Relaxed crystal structures

MnCo2Sn3 (Cmmm), relaxed in r2SCAN:
{"group": "Cmmm", "cell": {"a": 5.464, "b": 8.919, "c": 4.401}, "sites": [["Mn", "2a", 0, 0, 0], ["Co", "4e", 0.25, 0.25, 0], ["Sn", "2b", 0.5, 0, 0], ["Sn", "4j", 0, 0.1754, 0.5]]}

CuCo2O3 (Immm), relaxed in r2SCAN:
{"group": "Immm", "cell": {"a": 3.038, "b": 9.14, "c": 4.085}, "sites": [["Cu", "2a", 0, 0, 0], ["Co", "4g", 0, 0.3328, 0], ["O", "2c", 0.5, 0.5, 0], ["O", "4h", 0, 0.326, 0.5]]}

Co2SiN3 (Cmc21), relaxed in r2SCAN:
{"group": "Cmc2_1", "cell": {"a": 9.359, "b": 5.356, "c": 4.871}, "sites": [["Co", "8b", 0.1716, 0.3348, 0], ["Si", "4a", 0, 0.1608, 0.5077], ["N", "8b", 0.1517, 0.3219, 0.4015], ["N", "4a", 0, 0.1375, 0.865]]}

Co2WN3 (Cm), relaxed in r2SCAN:
{"group": "Cm", "cell": {"a": 5.565, "b": 9.526, "c": 5.149, "beta": 92.35}, "sites": [["Co", "4b", 0, 0.1565, 0], ["Co", "4b", 0.1485, 0.3298, 0.4865], ["W", "2a", 0.1466, 0, 0.5779], ["W", "2a", 0.4854, 0, 0.0062], ["N", "2a", 0.1786, 0, 0.1876], ["N", "2a", 0.5063, 0, 0.6278], ["N", "4b", 0.1588, 0.3362, 0.0982], ["N", "4b", 0.4759, 0.3324, 0.6105]]}

Co2MnN3 (Imm2), relaxed in r2SCAN:
{"group": "Imm2", "cell": {"a": 3.069, "b": 9.081, "c": 4.314}, "sites": [["Mn", "2a", 0, 0, 0], ["Co", "4d", 0, 0.3364, -0.0194], ["N", "4d", 0, 0.1631, 0.2281], ["N", "2b", 0, 0.5, 0.2563]]}

Co2GaN3 (Imm2), relaxed in r2SCAN:
{"group": "Imm2", "cell": {"a": 3.115, "b": 9.637, "c": 4.184}, "sites": [["Ga", "2a", 0, 0, 0], ["Co", "4d", 0, 0.3259, 0.0136], ["N", "4d", 0, 0.1664, 0.2689], ["N", "2b", 0, 0.5, 0.2369]]}

Co2CrN3 (Imm2), relaxed in r2SCAN:
{"group": "Imm2", "cell": {"a": 3.029, "b": 9.025, "c": 4.389}, "sites": [["Cr", "2a", 0, 0, 0], ["Co", "4d", 0, 0.3336, -0.0127], ["N", "4d", 0, 0.165, 0.2396], ["N", "2b", 0, 0.5, 0.2541]]}

Co2MnN3 (Cc), relaxed in r2SCAN:
{"group": "Cc", "cell": {"a": 5.278, "b": 9.161, "c": 5.296, "beta": 110.23}, "sites": [["Mn", "4a", 0, 0.0789, 0], ["Co", "4a", -0.0185, 0.4167, -0.0155], ["Co", "4a", -0.0059, 0.7552, -0.0161], ["N", "4a", 0.3627, 0.0872, 0.1081], ["N", "4a", 0.3678, 0.4205, 0.1266], ["N", "4a", 0.3747, 0.7438, 0.1156]]}

Co2MoN3 (Imm2), relaxed in r2SCAN:
{"group": "Imm2", "cell": {"a": 3.188, "b": 9.314, "c": 4.445}, "sites": [["Mo", "2a", 0, 0, 0], ["Co", "4d", 0, 0.3344, -0.025], ["N", "4d", 0, 0.1669, 0.2345], ["N", "2b", 0, 0.5, 0.2438]]}

Co2VN3 (Imm2), relaxed in r2SCAN:
{"group": "Imm2", "cell": {"a": 3.16, "b": 9.219, "c": 4.357}, "sites": [["V", "2a", 0, 0, 0], ["Co", "4d", 0, 0.3328, -0.0079], ["N", "4d", 0, 0.1599, 0.2371], ["N", "2b", 0, 0.5, 0.2678]]}

Co2MnN3 (I-4m2), relaxed in r2SCAN:
{"group": "I-4m2", "cell": {"a": 3.042, "c": 13.002}, "sites": [["Mn", "2a", 0, 0, 0], ["Co", "4e", 0, 0, 0.3318], ["N", "4f", 0, 0.5, 0.0811], ["N", "2d", 0, 0.5, 0.75]]}

Co2MnN3 (R3m), relaxed in r2SCAN:
{"group": "R3m", "cell": {"a": 2.948, "c": 22.422}, "sites": [["Mn", "3a", 0, 0, 0.2855], ["Co", "3a", 0, 0, 0.0776], ["Co", "3a", 0, 0, 0.8502], ["N", "3a", 0, 0, -0.0052], ["N", "3a", 0, 0, 0.7691], ["N", "3a", 0, 0, 0.5651]]}
